Relaxed structures from a DFT study of an ordered monolayer of the silanetriol C10H7F17O3Si (O-H* + R-Si(OH)3 → O-Si(OH)2R* + H2O, R = 1H,1H,2H,2H-perfluorodecyl) on hydroxylated α-Al2O3(0001), with 15.3 bridging OH per nm²

They can include metastable forms, forms that only their symmetry keeps from distorting, and reference structures, such as a clean host or a free molecule. Many lattices were held, and may come from another functional. Learned potentials proposed many of the starting structures, and made any amorphous part.

A free molecule (10 C, 17 F, 7 H, 3 O and 1 Si atoms), relaxed in rev-vdW-DF2:
38
pbc="F F F"
O -2.023 -0.925 6.005
Si -0.539 -0.209 6.083
O 0.17 -0.853 7.433
O -0.706 1.43 6.14
C 0.447 -0.524 4.533
C -0.291 -0.065 3.268
C 0.509 -0.342 2.011
F 1.707 0.353 2.024
F 0.825 -1.685 1.923
C -0.242 0.05 0.702
F -1.29 -0.822 0.543
F -0.757 1.311 0.863
C 0.619 0.05 -0.609
F 1.37 1.192 -0.636
F 1.457 -1.026 -0.602
C -0.241 -0.009 -1.921
F -0.675 -1.292 -2.1
F -1.324 0.811 -1.78
C 0.544 0.434 -3.207
F 0.624 1.797 -3.223
F 1.805 -0.084 -3.16
C -0.132 -0.04 -4.542
F 0.144 -1.365 -4.726
F -1.485 0.117 -4.438
C 0.352 0.75 -5.805
F 1.704 0.936 -5.737
F -0.262 1.966 -5.827
C 0.047 0.037 -7.163
F 0.275 0.906 -8.174
F 0.843 -1.038 -7.337
F -1.246 -0.357 -7.213
H -2.206 -1.655 6.617
H 1.008 -0.485 7.752
H -1.36 1.814 6.747
H 1.417 -0.004 4.611
H 0.668 -1.603 4.477
H -1.258 -0.584 3.165
H -0.498 1.014 3.304

A free molecule (10 C, 17 F, 7 H, 3 O and 1 Si atoms), relaxed in rev-vdW-DF2:
38
pbc="F F F"
O -1.956 0.984 -6.125
Si -0.905 -0.285 -6.048
O -1.272 -1.505 -7.099
O 0.525 0.465 -6.387
C -0.894 -1.101 -4.367
C -0.52 -0.121 -3.248
C -0.53 -0.783 -1.885
F -1.802 -1.227 -1.561
F 0.297 -1.889 -1.878
C -0.061 0.16 -0.736
F -0.717 1.358 -0.867
F 1.282 0.389 -0.905
C -0.306 -0.361 0.722
F -1.619 -0.152 1.042
F -0.051 -1.699 0.778
C 0.587 0.353 1.798
F 0.646 1.687 1.512
F 1.847 -0.172 1.733
C 0.057 0.192 3.267
F -0.391 -1.085 3.443
F -0.984 1.056 3.455
C 1.152 0.484 4.355
F 1.974 -0.602 4.448
F 1.891 1.563 3.965
C 0.563 0.784 5.774
F 0.07 2.055 5.79
F -0.453 -0.091 6.038
C 1.601 0.667 6.938
F 2.721 1.367 6.645
F 1.933 -0.619 7.17
F 1.054 1.177 8.064
H -2.906 0.795 -6.088
H -1.335 -1.3 -8.046
H 1.313 -0.087 -6.515
H -0.189 -1.948 -4.388
H -1.89 -1.536 -4.177
H 0.487 0.297 -3.407
H -1.218 0.729 -3.212

A slab (21 Al, 20 C, 34 F, 19 H, 40 O and 2 Si atoms), relaxed in rev-vdW-DF2 with the first 15 atoms held:
136
Lattice="1.7966 12.4468 0 -4.4914 1.5559 0 0 0 42" pbc="T T F"
Al -4.49 1.556 1
Al -0.897 4.668 1
Al -1.796 9.335 1
O -1.574 0.59 1.137
O -3.192 2.625 1.137
O -0.621 3.009 1.137
O -2.472 5.258 1.137
O 0.401 5.737 1.137
O -1.519 7.677 1.137
O 1.121 8.369 1.137
O -0.498 10.404 1.137
O -2.417 12.344 1.137
Al -3.592 4.149 2.002
Al 0.001 7.261 2.002
Al -0.897 11.929 2.002
Al -1.796 2.075 2.298
Al -2.694 6.742 2.296
Al 0.899 9.854 2.304
O -0.216 1.617 3.293
O -2.193 3.662 3.291
O -3.876 5.597 3.286
O -1.115 6.298 3.293
O -3.089 8.342 3.301
O -0.282 8.72 3.306
O -2.012 10.955 3.311
O 0.493 11.444 3.312
O -1.179 13.379 3.303
Al 0 0.003 4.182
Al -0.895 4.663 4.168
Al -1.798 9.336 4.186
Al -3.591 4.143 4.635
Al -0.002 7.259 4.637
Al -0.898 11.938 4.654
O -1.374 0.495 5.517
O -3.384 2.522 5.513
O -0.611 3.203 5.502
O -2.27 5.149 5.462
O 0.226 5.614 5.467
O -1.51 7.914 5.517
O -3.219 9.83 5.532
O -2.434 12.552 5.494
O -0.709 10.295 5.565
Al -2.676 6.724 6.4
Al -1.794 2.077 6.48
Al 0.878 9.891 6.456
Al -4.473 1.573 6.77
Al -0.887 4.651 6.753
Al -1.851 9.34 6.793
O -2.949 1.101 7.628
O -2.018 3.547 7.634
H -2.926 3.927 7.648
O -3.815 5.725 7.569
O -1.284 6.195 7.641
O -3.025 8.194 7.611
O 0.613 11.373 7.623
H -0.472 6.754 7.651
O -2.297 10.882 7.678
H -0.959 12.582 7.669
O -0.379 1.51 7.8
O -0.445 8.954 7.945
H -3.685 5.976 8.497
H -2.675 7.883 8.476
H -2.642 10.691 8.572
H 0.908 11.292 8.551
Si -0.46 1.626 9.443
Si -0.499 8.86 9.579
H -2.835 4.474 9.719
H -2.726 1.641 9.802
O -0.002 0.075 9.953
O -1.799 7.89 10.041
H 0.169 3.859 10.146
H -1.452 11.133 10.101
O -1.87 1.967 10.176
C -3.803 4.441 10.241
O 0.893 8.285 10.222
H -3.22 8.931 10.205
H -1.629 6.996 10.4
H 0.277 11.001 10.361
C -0.676 10.472 10.508
H 1.669 12.381 10.912
F -1.559 5.488 11.621
C -3.557 4.182 11.736
H -2.975 3.255 11.878
C -0.883 10.271 12.02
F -3.431 6.519 12.202
H -1.818 9.729 12.238
H -0.007 2.545 12.304
C -2.759 5.321 12.333
F -2.126 12.275 12.319
F 0.09 12.434 12.37
H -0.05 9.701 12.46
C -0.972 11.612 12.721
C -2.367 5.128 13.833
F -0.645 6.786 13.841
F -1.478 4.087 13.885
C -0.974 11.558 14.278
F -3.443 1.41 14.386
F -3.49 4.76 14.521
C -1.747 6.385 14.546
F -2.667 7.391 14.508
F 0.072 10.766 14.667
F -2.135 10.964 14.694
F -1.326 0.935 14.797
C -0.812 12.955 14.983
C -1.338 6.162 16.05
F -0.473 5.111 16.115
F 0.525 7.667 16.137
C -1.128 12.932 16.526
F -1.481 8.493 16.552
F -2.838 2.852 16.702
C -0.673 7.414 16.737
F -2.482 12.903 16.681
F -2.463 5.848 16.757
F -0.607 11.795 17.067
F -0.994 1.727 17.199
C -2.353 1.726 17.304
C -0.425 7.24 18.281
F 0.225 6.059 18.493
F -0.019 9.605 18.486
F -2.766 9.808 18.552
C -2.704 1.76 18.837
F -1.627 7.19 18.925
C 0.425 8.393 18.926
F -4.058 1.739 18.997
F -2.69 4.145 19.044
F -0.795 3.077 19.449
F -0.388 13.088 19.423
C -2.149 3.019 19.591
C 0.385 8.424 20.49
F -0.822 8.829 20.94
F 1.32 9.299 20.926
F 0.657 7.202 21.002
C -2.454 3.057 21.127
F -3.782 3.089 21.36
F -1.898 4.181 21.636
F -1.93 1.988 21.763

A slab (21 Al, 20 C, 34 F, 19 H, 40 O and 2 Si atoms), relaxed in rev-vdW-DF2 with the first 15 atoms held:
136
Lattice="1.7966 12.4468 0 -4.4914 1.5559 0 0 0 42" pbc="T T F"
Al -4.49 1.556 1
Al -0.897 4.668 1
Al -1.796 9.335 1
O -1.574 0.59 1.137
O -3.192 2.625 1.137
O -0.621 3.009 1.137
O -2.472 5.258 1.137
O 0.401 5.737 1.137
O -1.519 7.677 1.137
O 1.121 8.369 1.137
O -0.498 10.404 1.137
O -2.417 12.344 1.137
Al -3.592 4.149 2.002
Al 0.001 7.261 2.002
Al -0.897 11.929 2.002
Al -1.796 2.074 2.297
Al -2.694 6.743 2.296
Al 0.899 9.853 2.306
O -0.22 1.618 3.295
O -2.195 3.66 3.293
O -3.879 5.595 3.287
O -1.114 6.296 3.289
O -3.086 8.341 3.301
O -0.277 8.717 3.302
O -2.012 10.957 3.313
O 0.493 11.449 3.311
O -1.18 13.382 3.304
Al -0.001 -0.001 4.179
Al -0.899 4.668 4.165
Al -1.789 9.334 4.191
Al -3.597 4.149 4.629
Al 0.01 7.257 4.636
Al -0.907 11.932 4.658
O -1.398 0.508 5.53
O -3.41 2.532 5.517
O -0.62 3.2 5.508
O -2.272 5.145 5.461
O 0.231 5.607 5.46
O -1.499 7.908 5.507
O -3.204 9.819 5.531
O -0.686 10.288 5.548
O -2.437 12.571 5.496
Al -2.664 6.73 6.394
Al -1.831 2.096 6.456
Al 0.896 9.86 6.472
Al -0.875 4.65 6.749
Al -0.048 0.028 6.77
Al -1.827 9.34 6.802
O -2.996 1.088 7.593
O -2.029 3.555 7.64
H -2.914 3.992 7.632
O -3.805 5.719 7.568
O -1.274 6.187 7.629
H -0.469 6.758 7.649
O -3.003 8.192 7.596
O 0.612 11.341 7.637
O -2.246 10.886 7.677
H -1.486 11.517 7.709
O -0.425 1.51 7.852
O -0.364 8.925 7.888
H -2.894 1.361 8.518
H -3.667 6.025 8.479
H -2.654 7.906 8.474
H 0.958 11.138 8.524
Si -0.408 1.678 9.485
Si -0.411 8.841 9.534
H -2.79 4.554 9.728
O -1.79 7.927 9.933
O -4.38 1.708 10.043
H -1.57 10.957 10.014
H 0.21 3.939 10.12
C -3.762 4.525 10.241
H -3.121 8.93 10.174
H 0.177 11.12 10.239
H -2.711 1.669 10.259
O -1.784 2.014 10.284
H -1.619 7.099 10.425
O 0.806 8.161 10.364
C -0.68 10.462 10.428
H 1.575 12.384 10.938
F -1.52 5.563 11.632
C -3.545 4.302 11.746
H -2.99 3.368 11.936
C -0.833 10.259 11.946
F -3.374 6.645 12.171
H -1.738 9.674 12.182
F -2.092 12.263 12.175
H -0.008 2.701 12.295
C -2.729 5.436 12.33
H 0.033 9.731 12.373
F 0.119 12.418 12.356
C -0.969 11.592 12.643
C -2.371 5.255 13.839
F -0.615 6.878 13.836
F -1.518 4.185 13.927
F -3.491 1.4 14.24
C -1.072 11.537 14.197
F -3.52 4.935 14.504
C -1.723 6.501 14.546
F -2.623 7.524 14.504
F -2.273 10.968 14.521
F -0.082 10.717 14.655
F -1.418 0.879 14.817
C -0.926 12.934 14.91
C -1.305 6.264 16.046
F -0.371 5.274 16.078
F 0.442 7.899 16.162
C -1.346 12.95 16.425
F -3.332 2.874 16.491
F -2.694 12.777 16.492
F -1.615 8.557 16.64
F -2.401 5.851 16.747
C -0.725 7.536 16.77
F -0.742 11.904 17.06
C -2.767 1.835 17.175
F -1.415 1.991 17.156
C -0.446 7.327 18.305
F 0.252 6.169 18.481
F -0.087 9.702 18.513
F -2.813 9.934 18.626
F -0.077 0.068 18.743
C -3.235 1.898 18.676
F -3.737 4.235 18.74
F -1.639 7.213 18.959
C 0.366 8.499 18.967
F -1.672 3.631 19.259
F -2.564 0.942 19.384
C -2.988 3.287 19.367
C 0.288 8.526 20.53
C -3.353 3.336 20.889
F 0.56 7.304 21.042
F -0.933 8.918 20.951
F 1.204 9.408 20.992
F -0.124 1.353 21.101
F -3.252 4.62 21.306
F -2.51 2.58 21.621

A slab (21 Al, 20 C, 34 F, 19 H, 40 O and 2 Si atoms), relaxed in rev-vdW-DF2 with the first 15 atoms held:
136
Lattice="1.7966 12.4468 0 -4.4914 1.5559 0 0 0 42" pbc="T T F"
Al -4.49 1.556 1
Al -0.897 4.668 1
Al -1.796 9.335 1
O -1.574 0.59 1.137
O -3.192 2.625 1.137
O -0.621 3.009 1.137
O -2.472 5.258 1.137
O 0.401 5.737 1.137
O -1.519 7.677 1.137
O 1.121 8.369 1.137
O -0.498 10.404 1.137
O -2.417 12.344 1.137
Al -3.592 4.149 2.002
Al 0.001 7.261 2.002
Al -0.897 11.929 2.002
Al -1.797 2.074 2.3
Al -2.693 6.742 2.294
Al 0.899 9.854 2.304
O -0.221 1.618 3.297
O -2.196 3.66 3.296
O -3.878 5.594 3.289
O -1.114 6.293 3.286
O -3.087 8.341 3.298
O -0.276 8.718 3.296
O -2.011 10.958 3.311
O 0.494 11.448 3.314
O -1.182 13.381 3.308
Al -0.003 0 4.186
Al -0.9 4.667 4.165
Al -1.786 9.335 4.181
Al -3.599 4.147 4.634
Al 0.014 7.257 4.631
Al -0.909 11.932 4.662
O -1.402 0.506 5.534
O -3.413 2.531 5.519
O -0.62 3.197 5.518
O -2.269 5.144 5.465
O 0.226 5.603 5.458
O -1.499 7.903 5.483
O -3.199 9.828 5.525
O -0.686 10.287 5.545
O -2.437 12.564 5.515
Al -2.659 6.725 6.384
Al -1.843 2.09 6.469
Al 0.894 9.856 6.483
Al -0.054 0.028 6.782
Al -0.869 4.638 6.752
Al -1.807 9.309 6.775
O -3.017 1.112 7.628
O -3.803 5.735 7.598
O -1.217 6.218 7.57
H 0.579 6.85 7.574
O -2.956 8.162 7.587
O 0.601 11.336 7.64
O -2.022 3.563 7.654
H -2.907 3.998 7.694
O -2.228 10.852 7.709
H -1.464 11.484 7.739
O -0.444 1.512 7.848
O -0.34 8.914 7.833
H -2.888 1.486 8.527
H -3.681 6.163 8.464
H -1.407 6.413 8.517
H 0.883 11.226 8.568
H -2.728 10.003 9.226
Si -0.558 1.658 9.481
Si -0.334 8.655 9.468
O 1.143 8.046 9.895
H -0.107 3.938 10.02
H -3.023 4.633 9.966
O -1.424 7.512 9.959
H -2.33 7.897 10.042
H -1.117 10.994 9.978
O -0.209 0.131 10.083
O -2.076 2.013 10.056
C 0.426 3.014 10.309
H -2.675 1.35 10.447
C -0.5 10.233 10.476
H 0.532 10.616 10.474
H 1.294 12.43 11.003
C 0.381 2.895 11.848
C -0.948 10.068 11.938
F -1.587 12.359 11.946
F -3.124 6.623 11.992
H -1.995 9.729 11.996
F -0.837 4.912 12.133
H -0.525 2.374 12.207
H -3.232 3.905 12.225
C 0.345 4.277 12.477
H -0.325 9.341 12.486
C -0.843 11.406 12.637
F 0.475 11.872 12.601
C 0.447 4.273 14.034
F -3.429 1.37 14.145
C -1.295 11.456 14.129
F -2.638 11.189 14.155
F -0.527 6.428 14.321
F -2.808 7.875 14.281
F -2.945 5.094 14.381
F -0.66 3.627 14.525
C 0.548 5.688 14.714
F -0.647 10.46 14.8
F -1.474 0.61 14.85
C -1.02 12.824 14.862
F -3.619 2.824 16.334
C 0.608 5.659 16.284
F -0.113 7.947 16.419
F -2.852 12.683 16.382
C -1.508 12.903 16.356
F -2.82 6.444 16.649
F -2.453 9.088 16.67
F -0.534 5.094 16.773
C -2.996 1.841 17.046
F -1.653 2.061 17.003
C 0.786 7.073 16.951
F -0.892 11.916 17.067
C -3.457 1.943 18.546
F -3.882 4.299 18.519
C 0.581 7.056 18.515
F -0.303 0.13 18.609
F 0.751 9.432 18.653
F -0.759 7.048 18.772
F -3.37 7.474 19.039
F -1.86 3.641 19.134
F -1.921 9.805 19.105
C -3.19 3.346 19.203
C -3.276 9.845 19.241
F -2.802 1 19.283
C -3.604 3.455 20.71
C 0.928 8.383 20.778
F -0.4 1.538 20.891
F -0.385 8.55 21.035
F -3.456 4.745 21.093
F -2.89 11.007 21.266
F -3.137 8.826 21.412
F -2.823 2.681 21.49

A slab (21 Al, 9 H and 36 O atoms), relaxed in rev-vdW-DF2 with the first 15 atoms held:
66
Lattice="1.7966 12.4468 0 -4.4914 1.5559 0 0 0 42" pbc="T T F"
Al -4.49 1.556 1
Al -0.897 4.668 1
Al -1.796 9.335 1
O -1.574 0.59 1.137
O -3.192 2.625 1.137
O -0.621 3.009 1.137
O -2.472 5.258 1.137
O 0.401 5.737 1.137
O -1.519 7.677 1.137
O 1.121 8.369 1.137
O -0.498 10.404 1.137
O -2.417 12.344 1.137
Al -3.592 4.149 2.002
Al 0.001 7.261 2.002
Al -0.897 11.929 2.002
Al -1.795 2.078 2.302
Al -2.695 6.738 2.301
Al 0.899 9.855 2.298
O -0.219 1.621 3.295
O -2.194 3.667 3.296
O -3.874 5.602 3.295
O -1.112 6.292 3.302
O -3.091 8.338 3.299
O -0.28 8.716 3.301
O -2.016 10.957 3.299
O 0.498 11.444 3.301
O -1.183 13.377 3.301
Al -0.003 0.005 4.179
Al -0.895 4.659 4.193
Al -1.795 9.337 4.163
Al -3.589 4.148 4.648
Al -0.005 7.247 4.638
Al -0.897 11.942 4.64
O -3.375 2.508 5.5
O -0.616 3.224 5.499
O -2.276 5.155 5.491
O 0.225 5.628 5.506
O -1.517 7.907 5.506
O -3.208 9.818 5.519
O -0.703 10.313 5.522
O -2.428 12.541 5.505
O 0.419 12.919 5.51
Al -2.686 6.726 6.434
Al 0.88 9.867 6.429
Al -1.78 2.078 6.473
Al -1.828 9.334 6.738
Al -4.454 1.561 6.766
Al -0.91 4.655 6.804
O -0.338 1.557 7.639
O -3.832 5.761 7.616
O -2.94 1.107 7.671
O -2.022 3.526 7.668
O -1.297 6.218 7.682
H -0.503 6.795 7.744
O -2.947 8.225 7.689
O -0.314 8.956 7.723
O -2.244 10.846 7.721
O 0.672 11.36 7.699
H -0.94 12.594 7.731
H -2.959 3.815 7.756
H -0.735 1.553 8.526
H -2.499 7.856 8.473
H -0.375 9.585 8.465
H -2.786 10.499 8.454
H 1.149 11.156 8.525
H -3.718 5.943 8.561

A slab (14 Al, 10 C, 17 F, 11 H, 26 O and 1 Si atoms), relaxed in rev-vdW-DF2 with the first 10 atoms held:
79
Lattice="2.6948 7.7793 0 -4.4914 1.5559 0 0 0 42" pbc="T T F"
Al -4.49 1.556 1
Al -0.897 4.668 1
O -1.574 0.59 1.137
O -3.192 2.625 1.137
O -0.621 3.009 1.137
O -2.472 5.258 1.137
O 0.401 5.737 1.137
O -1.519 7.677 1.137
Al -3.592 4.149 2.002
Al 0.001 7.261 2.002
Al -1.796 2.075 2.3
Al 1.797 5.188 2.3
O -0.218 1.623 3.3
O -2.193 3.667 3.292
O 0.618 4.047 3.296
O -1.114 6.294 3.303
O 1.4 6.783 3.297
O -0.283 8.712 3.307
Al -0.004 0.002 4.186
Al -0.896 4.666 4.174
Al -3.589 4.146 4.638
Al -0.004 7.268 4.643
O -3.374 2.516 5.506
O -0.618 3.233 5.494
O -2.274 5.14 5.488
O 0.236 5.64 5.508
O -1.544 7.899 5.522
O 1.308 8.259 5.516
Al -1.786 2.088 6.443
Al -2.69 6.718 6.435
Al -0.019 0.026 6.791
Al -0.892 4.68 6.768
H -0.563 6.92 7.506
O -2.943 1.106 7.58
O 0.653 4.22 7.602
O -1.272 6.245 7.616
O -0.402 1.574 7.683
H 0.37 2.191 7.7
O -2.054 3.589 7.662
O 1.614 6.722 7.844
H -2.799 0.998 8.535
H -1.733 3.301 8.534
H 0.912 4.343 8.543
Si 1.407 6.754 9.467
H -0.869 6.705 9.559
H -3.83 1.994 9.881
O 1.64 5.157 9.935
O -0.105 7.215 9.931
H -1.162 2.057 10.381
C -0.184 0.098 10.494
H 1.47 4.941 10.868
C -0.834 1.33 11.142
F -3.151 3.831 11.28
H -1.551 8.79 11.281
F -0.524 4.222 11.676
H -1.706 1.068 11.762
C 0.201 1.998 12.028
C -0.221 3.345 12.695
F -2.524 5.822 12.847
F -3.92 2.691 13.042
F 0.202 6.293 13.186
F -1.337 3.116 13.442
C 0.846 4.04 13.614
C 0.433 5.431 14.224
F -1.847 7.828 14.426
F -3.342 4.749 14.631
F 0.847 8.343 14.77
F -0.706 5.257 14.948
C 1.512 6.084 15.164
C 1.111 7.473 15.786
F -3.856 2.108 15.969
F 1.759 5.223 16.192
F -1.152 2.647 16.413
F -0.008 7.294 16.547
C -0.494 0.342 16.705
C -0.864 1.721 17.351
F 2.473 7.272 17.737
F 0.21 2.146 18.057
F -1.912 1.6 18.193

A slab (14 Al, 10 C, 17 F, 11 H, 26 O and 1 Si atoms), relaxed in rev-vdW-DF2 with the first 10 atoms held:
79
Lattice="2.6948 7.7793 0 -4.4914 1.5559 0 0 0 42" pbc="T T F"
Al -4.49 1.556 1
Al -0.897 4.668 1
O -1.574 0.59 1.137
O -3.192 2.625 1.137
O -0.621 3.009 1.137
O -2.472 5.258 1.137
O 0.401 5.737 1.137
O -1.519 7.677 1.137
Al -3.592 4.149 2.002
Al 0.001 7.261 2.002
Al -1.796 2.075 2.3
Al 1.797 5.188 2.301
O -0.22 1.622 3.299
O -2.194 3.668 3.29
O 0.618 4.048 3.294
O -1.114 6.294 3.306
O 1.401 6.782 3.299
O -0.284 8.71 3.307
Al -0.003 0.004 4.186
Al -0.896 4.664 4.175
Al -3.589 4.148 4.635
Al -0.004 7.264 4.646
O -3.374 2.514 5.496
O -0.62 3.237 5.486
O -2.274 5.141 5.489
O 0.237 5.639 5.512
O -1.539 7.9 5.533
O 1.303 8.253 5.518
Al -1.789 2.09 6.431
Al -2.688 6.716 6.443
Al -0.02 0.018 6.79
Al -0.893 4.682 6.771
O -2.941 1.102 7.604
O -0.387 1.59 7.636
H 0.376 2.218 7.643
O 0.651 4.211 7.602
O -1.277 6.239 7.626
H -0.578 6.932 7.567
O -2.051 3.582 7.66
O 1.615 6.709 7.858
H -1.729 3.314 8.54
H 0.919 4.312 8.542
H -2.807 1.23 8.557
Si 1.409 6.705 9.484
H -0.096 0.989 9.619
H -0.889 6.623 9.667
O 1.678 5.112 9.968
O -0.095 7.097 10.017
C -0.215 0.189 10.369
H -3.709 1.327 10.556
F -1.359 2.909 10.749
H 1.373 4.879 10.863
F 0.743 2.611 11.367
C -0.78 0.788 11.674
C -0.557 2.286 11.7
H 0.83 8.404 11.779
F -1.316 5.153 12.307
H -0.296 0.349 12.561
F 0.754 4.7 12.941
C -0.863 2.941 13.084
C -0.573 4.478 13.225
F -2.186 2.718 13.366
F -1.244 7.31 13.88
F -0.113 2.289 14.025
F 0.811 6.795 14.514
C -0.855 5.078 14.655
C -0.51 6.611 14.796
F -2.176 4.901 14.938
F -3.927 1.65 15.49
F -0.119 4.396 15.577
F -1.848 1.173 16.087
C -0.791 7.204 16.23
C -0.468 8.731 16.374
F -2.109 7.018 16.522
F -0.043 6.531 17.15
F -3.208 2.893 17.725
C -3.424 1.558 17.796
F 2.492 7.566 18.195
F -2.586 1.033 18.713

A slab (14 Al, 10 C, 17 F, 11 H, 26 O and 1 Si atoms), relaxed in rev-vdW-DF2 with the first 10 atoms held:
79
Lattice="2.6948 7.7793 0 -4.4914 1.5559 0 0 0 42" pbc="T T F"
Al -4.49 1.556 1
Al -0.897 4.668 1
O -1.574 0.59 1.137
O -3.192 2.625 1.137
O -0.621 3.009 1.137
O -2.472 5.258 1.137
O 0.401 5.737 1.137
O -1.519 7.677 1.137
Al -3.592 4.149 2.002
Al 0.001 7.261 2.002
Al -1.796 2.075 2.301
Al 1.797 5.187 2.299
O -0.216 1.619 3.308
O -2.197 3.664 3.296
O 0.615 4.045 3.288
O -1.115 6.296 3.298
O 1.402 6.783 3.303
O -0.281 8.714 3.302
Al -0.897 4.667 4.171
Al -1.795 9.334 4.187
Al -3.593 4.145 4.641
Al 0 7.265 4.641
O -1.405 0.486 5.529
O -3.37 2.502 5.524
O -0.623 3.233 5.49
O -2.288 5.151 5.481
O 0.219 5.626 5.49
O -1.514 7.908 5.522
Al 1.791 5.181 6.427
Al -1.786 2.095 6.46
Al -0.009 0.017 6.786
Al -0.92 4.682 6.761
O -0.408 1.569 7.642
O -2.065 3.586 7.631
O 0.628 4.209 7.615
O -1.307 6.235 7.626
O 1.491 6.691 7.629
H -0.513 6.82 7.59
H 0.345 2.211 7.663
O -3.019 1.169 7.854
H -1.801 3.321 8.539
H 1.716 6.46 8.547
H 0.811 4.344 8.559
Si -3.022 1.197 9.498
H -0.735 6.603 9.566
H -0.322 1.074 9.834
O -1.76 2.209 9.984
O -4.394 1.799 10.167
C -0.25 7.274 10.294
H 0.792 6.941 10.395
F -2.755 5.822 10.769
H -1.854 2.587 10.878
F -0.909 4.758 11.364
C -1.724 5.822 11.703
C -0.969 7.134 11.653
H -1.708 7.934 11.821
F 0.425 2.459 12.358
H -0.26 7.159 12.494
F -2.138 3.137 12.992
C -2.357 5.515 13.097
C -3.058 4.119 13.267
F 1.214 4.942 13.353
F -0.888 0.756 14.042
F -1.364 5.601 14.035
F -3.393 1.468 14.518
C -3.65 3.842 14.702
C 0.189 0.86 14.877
F -0.101 3.236 14.954
F -2.658 3.955 15.632
F -2.312 7.551 15.839
F 0.341 7.216 15.957
C -0.279 0.553 16.349
C 1.571 7.019 16.502
F -1.028 1.599 16.798
F -3.67 1.988 17.147
F 0.424 5.583 18.001
C 1.365 6.554 17.983
F -1.983 7.606 18.494
F 0.951 7.58 18.759

A slab (14 Al, 6 H and 24 O atoms), relaxed in rev-vdW-DF2 with the first 10 atoms held:
44
Lattice="2.6948 7.7793 0 -4.4914 1.5559 0 0 0 42" pbc="T T F"
Al -4.49 1.556 1
Al -0.897 4.668 1
O -1.574 0.59 1.137
O -3.192 2.625 1.137
O -0.621 3.009 1.137
O -2.472 5.258 1.137
O 0.401 5.737 1.137
O -1.519 7.677 1.137
Al -3.592 4.149 2.002
Al 0.001 7.261 2.002
Al -1.796 2.075 2.301
Al 1.797 5.187 2.3
O -0.218 1.623 3.3
O -2.195 3.668 3.297
O 0.617 4.046 3.298
O -1.116 6.29 3.3
O 1.399 6.78 3.297
O -0.282 8.713 3.298
Al -0.897 4.666 4.181
Al -1.796 9.334 4.181
Al 0.895 2.594 4.64
Al -0.003 7.261 4.64
O -3.378 2.519 5.506
O -0.625 3.232 5.502
O -2.288 5.146 5.507
O 0.216 5.631 5.506
O -1.523 7.9 5.503
O 1.305 8.259 5.507
Al -1.795 2.073 6.435
Al -2.693 6.741 6.435
Al -0.023 0.021 6.779
Al -0.921 4.689 6.779
O -2.967 1.084 7.625
O 0.626 4.196 7.624
O -0.416 1.552 7.691
H 0.35 2.175 7.712
O -2.057 3.556 7.673
O -1.314 6.219 7.69
O 1.535 6.668 7.674
H -0.549 6.842 7.713
H -2.783 1.324 8.546
H -1.658 3.259 8.51
H 0.813 4.434 8.545
H 1.933 6.373 8.512
